Relaxed structures from a DFT study of Ti on Se's site in free-standing monolayer 1T-PtSe2

They can include metastable forms and reference structures, such as a clean host or a free molecule. Learned potentials proposed many of the starting structures, and made any amorphous part.

A slab (Pt25Se49Ti, charge +1, net moment 1 μB), relaxed in rev-vdW-DF2:
75
Lattice="18.5935 0 0 -9.2967 16.1024 0 0 0 19" pbc="T T F"
Se 3.86 4.392 8.111
Se 14.714 4.387 8.088
Se 9.283 13.783 8.111
Se 1.869 1.068 8.21
Se 5.584 1.07 8.227
Se 9.297 1.068 8.238
Se 13.012 1.067 8.227
Se 16.734 1.095 8.239
Se -0.019 4.283 8.239
Se 7.445 4.289 8.222
Se 11.134 4.291 8.21
Se -1.855 7.521 8.227
Se 1.856 7.516 8.243
Se 5.571 7.533 8.242
Se 9.287 7.52 8.21
Se 13.007 7.536 8.21
Se -3.714 10.738 8.238
Se 0.002 10.737 8.244
Se 7.418 10.732 8.242
Se 11.164 10.731 8.222
Se -5.572 13.952 8.227
Se -1.855 13.953 8.24
Se 1.858 13.952 8.244
Se 5.575 13.958 8.243
Se 3.716 10.736 8.258
Pt 1.88 3.214 9.529
Pt 5.581 3.228 9.544
Pt 13.006 3.231 9.532
Pt 7.439 6.441 9.544
Pt 11.151 6.444 9.531
Pt 14.861 6.444 9.532
Pt 9.298 9.66 9.544
Pt 11.151 12.876 9.544
Pt -9.281 16.088 9.528
Pt 7.439 -0.002 9.564
Pt 11.156 0 9.565
Pt 14.87 0.003 9.561
Pt 9.296 3.217 9.558
Pt 16.683 3.25 9.565
Pt -0.005 6.443 9.561
Pt 3.727 6.445 9.558
Pt -5.576 9.664 9.558
Pt -1.859 9.662 9.565
Pt 1.858 9.661 9.575
Pt 5.576 9.663 9.581
Pt -3.717 12.881 9.564
Pt 0.001 12.881 9.573
Pt 3.718 12.884 9.575
Pt 7.438 12.873 9.558
Pt -5.567 16.096 9.552
Ti -0.012 2.154 10.543
Se 7.433 2.147 10.891
Se 3.717 2.151 10.869
Se 11.164 2.15 10.889
Se 14.859 2.157 10.892
Se 1.855 5.338 10.883
Se -1.876 5.376 10.892
Se 5.584 5.367 10.877
Se 9.301 5.371 10.871
Se 13.009 5.371 10.862
Se -3.718 8.58 10.889
Se -0.003 8.577 10.891
Se 3.71 8.581 10.912
Se 7.448 8.582 10.883
Se 11.155 8.582 10.871
Se -5.58 11.812 10.891
Se -1.861 11.805 10.895
Se 1.86 11.808 10.901
Se 5.579 11.819 10.912
Se 9.3 11.803 10.877
Se -7.442 15.029 10.869
Se -3.721 15.03 10.887
Se 0.002 15.032 10.895
Se 3.727 15.037 10.891
Se 7.461 15.047 10.883

A slab (Pt25Se49Ti), relaxed in rev-vdW-DF2:
75
Lattice="18.5935 0 0 -9.2967 16.1024 0 0 0 19" pbc="T T F"
Se 3.885 4.39 8.092
Se 14.711 4.388 8.093
Se 9.297 13.762 8.092
Se 1.863 1.071 8.167
Se 5.59 1.077 8.222
Se 13.004 1.077 8.222
Se 16.73 1.072 8.169
Se -0.001 4.298 8.168
Se 7.455 4.29 8.25
Se 11.138 4.29 8.249
Se -1.868 7.523 8.222
Se 1.868 7.522 8.222
Se 9.297 7.515 8.246
Se 13.01 7.533 8.249
Se 0 10.737 8.236
Se -5.575 13.944 8.223
Se 5.576 13.944 8.223
Se -1.857 13.954 8.236
Se 1.858 13.954 8.236
Se 9.297 1.078 8.252
Se 5.583 7.533 8.25
Se -3.723 10.733 8.252
Se 3.723 10.733 8.253
Se 7.424 10.721 8.251
Se 11.169 10.722 8.251
Pt 3.719 0 9.523
Pt 14.874 0 9.524
Pt 1.865 3.224 9.469
Pt 5.583 3.227 9.547
Pt 13.01 3.226 9.547
Pt 16.727 3.224 9.471
Pt 0 6.441 9.523
Pt 3.727 6.442 9.548
Pt 14.867 6.442 9.547
Pt 7.44 12.875 9.549
Pt 11.154 12.874 9.549
Pt 9.297 16.095 9.469
Pt 7.436 0 9.563
Pt 11.158 0 9.563
Pt 9.297 3.219 9.586
Pt 7.439 6.442 9.568
Pt 11.154 6.442 9.568
Pt -5.576 9.662 9.587
Pt -1.859 9.66 9.563
Pt 1.859 9.66 9.564
Pt 5.576 9.662 9.587
Pt 9.297 9.659 9.569
Pt -3.719 12.883 9.564
Pt 0 12.882 9.565
Pt 3.72 12.883 9.564
Ti 0.001 2.145 10.54
Se 3.685 2.153 10.84
Se 14.908 2.154 10.84
Se -1.848 5.336 10.84
Se 1.848 5.334 10.84
Se -7.46 15.056 10.84
Se 7.461 15.056 10.84
Se 7.422 2.137 10.907
Se 11.171 2.138 10.906
Se 5.572 5.364 10.878
Se 9.297 5.37 10.901
Se 13.021 5.364 10.877
Se -3.703 8.58 10.907
Se 0 8.568 10.874
Se 3.703 8.579 10.907
Se 7.44 8.586 10.902
Se 11.154 8.586 10.901
Se -5.577 11.826 10.908
Se -1.859 11.808 10.891
Se 1.859 11.808 10.891
Se 5.577 11.826 10.908
Se 9.297 11.815 10.879
Se -3.736 15.039 10.874
Se 0 15.029 10.891
Se 3.735 15.039 10.874

A slab (Pt25Se49Ti, charge -1, net moment 1 μB), relaxed in rev-vdW-DF2:
75
Lattice="18.5935 0 0 -9.2967 16.1024 0 0 0 19" pbc="T T F"
Se 3.927 4.414 8.081
Se 14.667 4.414 8.081
Se 9.296 13.712 8.08
Se 1.849 1.079 8.234
Se 5.583 1.076 8.239
Se 13.01 1.076 8.239
Se 16.745 1.079 8.233
Se 0 4.282 8.234
Se -1.864 7.518 8.239
Se 1.864 7.518 8.239
Se 9.297 7.515 8.248
Se 0 10.736 8.242
Se 5.577 13.95 8.24
Se -5.577 13.95 8.24
Se -1.858 13.955 8.242
Se 1.858 13.955 8.242
Se 9.297 1.081 8.261
Se 7.466 4.294 8.251
Se 11.127 4.294 8.25
Se 5.593 7.54 8.25
Se 13 7.54 8.25
Se -3.725 10.731 8.26
Se 3.725 10.731 8.261
Se 7.423 10.709 8.251
Se 11.17 10.709 8.251
Pt 1.899 3.243 9.517
Pt 16.695 3.244 9.516
Pt 9.297 16.056 9.515
Pt 3.721 -0.001 9.557
Pt 7.435 0 9.573
Pt 11.158 0 9.573
Pt 14.873 -0.001 9.557
Pt 5.594 3.228 9.555
Pt 9.297 3.219 9.595
Pt 13 3.228 9.555
Pt 0 6.443 9.557
Pt 7.441 6.443 9.572
Pt 11.153 6.443 9.572
Pt 3.733 6.451 9.554
Pt 14.86 6.451 9.554
Pt -5.577 9.662 9.595
Pt -1.858 9.66 9.572
Pt 1.858 9.66 9.572
Pt 5.577 9.662 9.595
Pt 9.297 9.658 9.572
Pt -3.719 12.884 9.573
Pt 0 12.882 9.57
Pt 3.719 12.884 9.573
Pt 7.436 12.865 9.555
Pt 11.157 12.865 9.555
Ti 0 2.145 10.529
Se 7.425 2.133 10.92
Se 11.169 2.133 10.92
Se 3.709 2.163 10.864
Se 14.884 2.163 10.863
Se -1.869 5.352 10.864
Se 1.869 5.352 10.864
Se 5.578 5.368 10.881
Se 9.297 5.37 10.906
Se 13.016 5.367 10.881
Se -3.7 8.584 10.919
Se 0 8.583 10.891
Se 3.7 8.584 10.919
Se 7.439 8.587 10.906
Se 11.154 8.587 10.906
Se -5.572 11.826 10.92
Se -1.856 11.81 10.897
Se 1.856 11.81 10.898
Se 5.572 11.826 10.92
Se 9.297 11.809 10.881
Se -7.456 15.029 10.863
Se -3.723 15.032 10.892
Se 0 15.026 10.897
Se 3.723 15.032 10.892
Se 7.457 15.029 10.863

A slab (Pt25Se49Ti, charge -2), relaxed in rev-vdW-DF2:
75
Lattice="18.5935 0 0 -9.2967 16.1024 0 0 0 19" pbc="T T F"
Se 3.948 4.45 7.886
Se 14.645 4.449 7.886
Se 1.883 1.025 8.03
Se 16.711 1.025 8.03
Se 5.566 1.084 8.021
Se 9.297 1.115 8.015
Se 13.028 1.084 8.021
Se 0 4.226 8.048
Se 7.469 4.343 8.07
Se 11.125 4.343 8.07
Se -1.869 7.502 8.092
Se 1.869 7.502 8.092
Se 5.598 7.565 8.141
Se 12.995 7.565 8.141
Se 0 10.709 8.09
Se -1.872 13.931 8.059
Se 1.872 13.931 8.059
Se 9.297 7.6 8.184
Se -3.739 10.723 8.167
Se 3.739 10.723 8.167
Se -5.613 13.902 8.211
Se 5.613 13.902 8.211
Se 7.46 10.806 8.283
Se 11.133 10.805 8.283
Se 9.297 13.863 8.341
Pt 7.447 0.01 9.342
Pt 11.146 0.01 9.342
Pt 1.874 3.165 9.313
Pt 16.72 3.165 9.313
Pt 3.752 0 9.422
Pt 14.842 0 9.422
Pt 5.593 3.237 9.352
Pt 9.297 3.237 9.392
Pt 13.001 3.237 9.352
Pt 0 6.385 9.38
Pt 3.725 6.433 9.41
Pt 14.868 6.433 9.41
Pt -1.851 9.636 9.436
Pt 1.851 9.636 9.437
Pt 0 12.872 9.391
Pt 7.441 6.461 9.453
Pt 11.152 6.461 9.453
Pt -5.572 9.666 9.526
Pt 5.572 9.666 9.526
Pt -3.698 12.875 9.472
Pt 3.698 12.875 9.472
Pt 9.297 9.698 9.589
Ti 0 1.442 9.695
Pt -7.399 12.903 9.676
Pt 7.399 12.902 9.677
Se 7.428 2.127 10.702
Se 11.165 2.127 10.702
Se 3.721 2.188 10.659
Se 14.873 2.188 10.659
Se -1.86 5.263 10.657
Se 1.86 5.263 10.657
Se 5.575 5.345 10.718
Se 13.019 5.345 10.718
Se 0 8.526 10.733
Se 0 15.042 10.676
Se -3.651 15.065 10.729
Se 3.651 15.065 10.73
Se 9.297 5.353 10.759
Se -3.668 8.549 10.806
Se 3.668 8.549 10.806
Se 7.415 8.574 10.849
Se 11.179 8.574 10.849
Se -1.819 11.797 10.756
Se 1.819 11.797 10.756
Se -5.479 11.795 10.906
Se 5.479 11.795 10.906
Se 9.297 11.829 10.981
Pt 9.297 15.61 10.968
Se -6.997 14.971 11.114
Se 6.997 14.971 11.114
